Relaxed structures from a DFT study of Zr(NMe2)4 adsorbed on bare InP(110)

They can include metastable forms and reference structures, such as a clean host or a free molecule. Learned potentials proposed many of the starting structures, and made any amorphous part.

A slab (C8H24In30N4P30Zr), relaxed in r2SCAN+rVV10 with the first 24 atoms held:
97
Lattice="12.4857 0 0 0 11.7716 0 0 0 33" pbc="T T F"
P 2.082 1.655 5
P 6.243 1.657 5.001
P 10.404 1.655 5
P 2.081 7.543 5.002
P 6.243 7.545 5.001
P 10.405 7.543 5.002
In 0 0.414 5.651
In 4.163 0.413 5.651
In 8.323 0.413 5.651
In 0 6.3 5.651
In 4.162 6.301 5.651
In 8.323 6.301 5.651
In 2.083 2.927 7.23
In 6.243 2.928 7.231
In 10.403 2.927 7.23
In 2.08 8.813 7.234
In 6.243 8.815 7.232
In 10.406 8.813 7.234
P 0 4.403 7.308
P 4.162 4.407 7.311
P 8.323 4.407 7.311
P 0 10.293 7.313
P 4.161 10.292 7.313
P 8.325 10.292 7.313
P 2.089 1.468 9.363
P 6.247 1.462 9.365
P 10.405 1.458 9.357
In 4.16 5.931 9.366
In 8.323 5.929 9.365
In 12.476 5.931 9.36
P 2.077 7.42 9.399
P 6.242 7.427 9.41
P 10.399 7.43 9.406
In 4.167 11.738 9.434
In 8.325 11.73 9.449
In 0.006 11.751 9.405
In 6.235 2.939 11.447
P 4.149 4.389 11.392
P 8.339 4.363 11.375
P 12.479 4.391 11.376
In 2.07 2.923 11.467
In 10.411 2.894 11.469
P 0.004 10.298 11.523
In 2.102 8.825 11.571
In 6.257 8.816 11.601
In 10.392 8.827 11.591
P 4.172 10.318 11.564
P 8.323 10.329 11.602
In 12.472 0.479 13.129
In 0.025 6.223 13.072
In 4.162 6.222 13.088
In 8.389 6.19 13.067
In 4.063 0.368 13.359
In 8.341 0.364 13.431
P 6.21 1.728 13.653
P 2.022 1.79 13.733
P 10.424 1.764 13.738
P 6.293 7.365 13.745
P 10.44 7.443 13.769
P 2.09 7.465 13.768
H 4.069 9.296 14.585
H 5.717 9.797 14.897
H 7.96 9.333 15.067
H 9.617 9.933 15.191
C 4.694 9.849 15.297
N 4.263 11.238 15.452
C 8.617 9.994 15.639
N 8.121 11.374 15.626
H 2.234 10.725 15.791
H 4.103 2.32 16.003
H 5.032 3.809 16.015
Zr 6.119 0.384 16.191
H 10.024 0.379 16.198
H 4.669 9.307 16.247
C 3.043 11.3 16.259
H 2.702 0.558 16.365
H 8.686 1.476 16.45
C 8.972 0.419 16.503
C 4.76 2.936 16.63
H 8.699 9.604 16.659
N 5.935 2.204 17.055
H 7.26 3.831 17.298
H 6.654 9.278 17.264
H 3.229 10.879 17.256
H 8.896 0.074 17.543
H 4.167 3.281 17.488
C 6.82 2.999 17.869
N 6.073 11.171 18.016
C 6.407 9.77 18.205
H 7.632 2.389 18.268
H 6.285 3.437 18.724
H 5.568 9.218 18.655
H 7.266 9.652 18.882
H 5.425 1.018 19.189
C 5.7 11.742 19.298
H 4.846 11.204 19.736
H 6.524 11.667 20.024

A slab (C8H24In30N4P30Zr), relaxed in r2SCAN+rVV10 with the first 24 atoms held:
97
Lattice="12.4857 0 0 0 11.7716 0 0 0 33" pbc="T T F"
P 2.082 1.655 5
P 6.243 1.657 5.001
P 10.404 1.655 5
P 2.081 7.543 5.002
P 6.243 7.545 5.001
P 10.405 7.543 5.002
In 0 0.414 5.651
In 4.163 0.413 5.651
In 8.323 0.413 5.651
In 0 6.3 5.651
In 4.162 6.301 5.651
In 8.323 6.301 5.651
In 2.083 2.927 7.23
In 6.243 2.928 7.231
In 10.403 2.927 7.23
In 2.08 8.813 7.234
In 6.243 8.815 7.232
In 10.406 8.813 7.234
P 0 4.403 7.308
P 4.162 4.407 7.311
P 8.323 4.407 7.311
P 0 10.293 7.313
P 4.161 10.292 7.313
P 8.325 10.292 7.313
P 2.081 1.458 9.356
P 6.239 1.463 9.367
P 10.398 1.468 9.364
In 0.012 5.931 9.36
In 4.164 5.927 9.366
In 8.327 5.93 9.366
P 2.09 7.43 9.407
P 6.244 7.426 9.409
P 10.411 7.419 9.398
In 4.161 11.73 9.45
In 8.319 11.74 9.431
In 12.48 11.751 9.405
P 0.011 4.392 11.378
P 4.148 4.359 11.375
P 8.339 4.388 11.392
In 2.077 2.892 11.47
In 6.254 2.936 11.453
In 10.42 2.925 11.467
P 12.482 10.298 11.523
In 2.096 8.828 11.591
In 6.228 8.814 11.599
In 10.384 8.825 11.57
P 4.165 10.331 11.604
P 8.313 10.318 11.558
In 0.019 0.477 13.129
In 4.091 6.186 13.066
In 8.321 6.221 13.088
In 12.46 6.226 13.073
In 8.43 0.371 13.349
In 4.156 0.365 13.436
P 6.285 1.732 13.666
P 2.068 1.761 13.74
P 10.47 1.79 13.732
P 6.188 7.36 13.741
P 2.046 7.445 13.771
P 10.394 7.466 13.767
H 8.363 9.288 14.493
H 6.738 9.814 14.868
H 4.478 9.332 15.094
C 7.774 9.832 15.24
H 2.839 9.976 15.233
N 8.239 11.205 15.426
N 4.378 11.382 15.63
C 3.846 10.016 15.667
H 10.258 10.633 15.721
H 8.445 2.221 16.028
H 7.576 3.744 16.078
H 2.506 0.448 16.22
Zr 6.397 0.354 16.194
H 7.812 9.258 16.171
C 9.472 11.218 16.214
H 9.84 0.465 16.337
H 3.877 1.509 16.437
C 3.563 0.461 16.509
C 7.816 2.849 16.672
H 3.769 9.642 16.694
N 6.615 2.154 17.088
H 5.847 9.223 17.205
H 9.291 10.78 17.204
H 5.358 3.828 17.359
H 8.428 3.15 17.533
H 3.644 0.128 17.552
C 5.761 2.968 17.915
N 6.443 11.097 17.995
C 6.111 9.691 18.153
H 4.923 2.384 18.3
H 6.957 9.128 18.576
H 6.311 3.367 18.779
H 5.263 9.556 18.841
H 7.094 0.916 19.203
C 6.822 11.637 19.288
H 7.68 11.091 19.708
H 6.002 11.543 20.016

A slab (C8H24In30N4P30Zr), relaxed in r2SCAN+rVV10 with the first 24 atoms held:
97
Lattice="12.4857 0 0 0 11.7716 0 0 0 33" pbc="T T F"
P 2.082 1.655 5
P 6.243 1.657 5.001
P 10.404 1.655 5
P 2.081 7.543 5.002
P 6.243 7.545 5.001
P 10.405 7.543 5.002
In 0 0.414 5.651
In 4.163 0.413 5.651
In 8.323 0.413 5.651
In 0 6.3 5.651
In 4.162 6.301 5.651
In 8.323 6.301 5.651
In 2.083 2.927 7.23
In 6.243 2.928 7.231
In 10.403 2.927 7.23
In 2.08 8.813 7.234
In 6.243 8.815 7.232
In 10.406 8.813 7.234
P 0 4.403 7.308
P 4.162 4.407 7.311
P 8.323 4.407 7.311
P 0 10.293 7.313
P 4.161 10.292 7.313
P 8.325 10.292 7.313
P 2.09 1.467 9.363
P 6.248 1.462 9.365
P 10.406 1.458 9.356
In 4.161 5.93 9.366
In 8.324 5.929 9.365
In 12.479 5.931 9.36
P 2.079 7.42 9.399
P 6.244 7.427 9.409
P 10.4 7.429 9.406
In 4.168 11.737 9.434
In 8.327 11.73 9.448
In 0.007 11.75 9.405
In 6.238 2.936 11.449
P 4.152 4.387 11.392
P 8.341 4.361 11.374
P 12.481 4.389 11.375
In 2.073 2.922 11.467
In 10.413 2.894 11.467
P 0.007 10.298 11.524
In 2.105 8.825 11.572
In 6.258 8.816 11.6
In 10.394 8.826 11.59
P 4.175 10.319 11.564
P 8.325 10.327 11.6
In 12.476 0.479 13.129
In 0.028 6.221 13.071
In 4.165 6.22 13.087
In 8.392 6.187 13.066
In 4.068 0.371 13.359
In 8.345 0.363 13.427
P 6.215 1.728 13.658
P 2.026 1.791 13.734
P 10.427 1.764 13.737
P 6.296 7.362 13.743
P 10.443 7.44 13.768
P 2.092 7.463 13.768
H 4.073 9.299 14.556
H 5.718 9.787 14.897
H 7.976 9.322 15.047
H 9.63 9.927 15.178
C 4.689 9.84 15.283
N 4.265 11.23 15.449
C 8.629 9.983 15.623
N 8.129 11.361 15.615
H 2.233 10.721 15.782
H 4.112 2.289 16.03
H 5.036 3.781 16.038
Zr 6.127 0.361 16.191
H 10.031 0.363 16.193
H 4.648 9.287 16.227
C 3.044 11.291 16.254
H 2.705 0.55 16.365
H 8.695 1.463 16.439
C 8.979 0.406 16.494
H 8.71 9.59 16.643
C 4.772 2.906 16.652
N 5.953 2.177 17.065
H 6.644 9.236 17.215
H 3.227 10.864 17.249
H 7.282 3.803 17.279
H 8.899 0.061 17.535
H 4.185 3.245 17.517
C 6.848 2.978 17.864
N 6.092 11.124 18.003
C 6.408 9.715 18.164
H 7.663 2.371 18.26
H 5.565 9.167 18.611
H 6.321 3.425 18.718
H 7.271 9.575 18.834
H 5.495 0.964 19.21
C 5.752 11.682 19.299
H 4.895 11.154 19.744
H 6.587 11.582 20.009
